Relaxed structures: RaB2SnO6

In RaB2SnO6, one Sn atom in 7 was replaced by Zr or Pb. All runs used one cell of 70 atoms, in which the atoms and the lattice relaxed.

Zr substituting for Sn in RaB2SnO6 (R-3), 1 in 7, relaxed in HSE06:
{"group": "R-3", "cell": {"a": 13.466, "c": 17.922}, "sites": [["B", "6c", 0, 0, 0.2309], ["B", "18f", 0.0468, 0.8094, 0.8964], ["B", "18f", 0.0497, 0.8071, 0.4348], ["O", "18f", 0.0022, 0.8763, 0.4315], ["O", "18f", 0.0182, 0.3099, 0.5673], ["O", "18f", 0.0214, 0.4333, 0.4323], ["O", "18f", 0.0238, 0.4998, 0.0963], ["O", "18f", 0.0507, 0.9337, 0.2353], ["O", "18f", 0.0706, 0.2435, 0.0998], ["O", "18f", 0.0731, 0.1844, 0.9002], ["Ra", "3a", 0, 0, 0], ["Ra", "18f", 0.0474, 0.8107, 0.6661], ["Sn", "18f", 0.0465, 0.8097, 0.1672], ["Zr", "3b", 0, 0, 0.5]]}

Zr substituting for Sn in RaB2SnO6 (R-3), 1 in 7, relaxed in PBEsol:
{"group": "R-3", "cell": {"a": 13.469, "c": 17.791}, "sites": [["B", "6c", 0, 0, 0.2689], ["B", "18f", 0.047, 0.2376, 0.3965], ["B", "18f", 0.0499, 0.2427, 0.9344], ["O", "18f", 0.0009, 0.1253, 0.9311], ["O", "18f", 0.0164, 0.7059, 0.068], ["O", "18f", 0.0223, 0.5858, 0.9318], ["O", "18f", 0.025, 0.5261, 0.5951], ["O", "18f", 0.0537, 0.1178, 0.7359], ["O", "18f", 0.0713, 0.8247, 0.5995], ["O", "18f", 0.0724, 0.8912, 0.4005], ["Ra", "3b", 0, 0, 0.5], ["Ra", "18f", 0.0472, 0.2361, 0.1657], ["Sn", "18f", 0.0464, 0.2367, 0.6673], ["Zr", "3a", 0, 0, 0]]}

Pb substituting for Sn in RaB2SnO6 (R-3), 1 in 7, relaxed in HSE06:
{"group": "R-3", "cell": {"a": 13.432, "c": 18.123}, "sites": [["B", "6c", 0, 0, 0.2301], ["B", "18f", 0.0465, 0.8089, 0.8965], ["B", "18f", 0.0483, 0.8069, 0.4363], ["O", "18f", 0.0069, 0.1306, 0.571], ["O", "18f", 0.0147, 0.3108, 0.5657], ["O", "18f", 0.022, 0.4332, 0.4319], ["O", "18f", 0.0298, 0.5007, 0.0997], ["O", "18f", 0.0526, 0.935, 0.2342], ["O", "18f", 0.0714, 0.2439, 0.0994], ["O", "18f", 0.0733, 0.1839, 0.8997], ["Pb", "3b", 0, 0, 0.5], ["Ra", "3a", 0, 0, 0], ["Ra", "18f", 0.0471, 0.8088, 0.6671], ["Sn", "18f", 0.0465, 0.8095, 0.167]]}

Pb substituting for Sn in RaB2SnO6 (R-3), 1 in 7, relaxed in r2SCAN:
{"group": "R-3", "cell": {"a": 13.471, "c": 18.039}, "sites": [["B", "6c", 0, 0, 0.2303], ["B", "18f", 0.0462, 0.8088, 0.8966], ["B", "18f", 0.0485, 0.8069, 0.4361], ["O", "18f", 0.0066, 0.1308, 0.5717], ["O", "18f", 0.0148, 0.3107, 0.5658], ["O", "18f", 0.0216, 0.4325, 0.4315], ["O", "18f", 0.0293, 0.5006, 0.0994], ["O", "18f", 0.0521, 0.9345, 0.2345], ["O", "18f", 0.0715, 0.2437, 0.0991], ["O", "18f", 0.0734, 0.1844, 0.8999], ["Pb", "3b", 0, 0, 0.5], ["Ra", "3a", 0, 0, 0], ["Ra", "18f", 0.047, 0.8088, 0.6671], ["Sn", "18f", 0.0464, 0.8094, 0.1671]]}
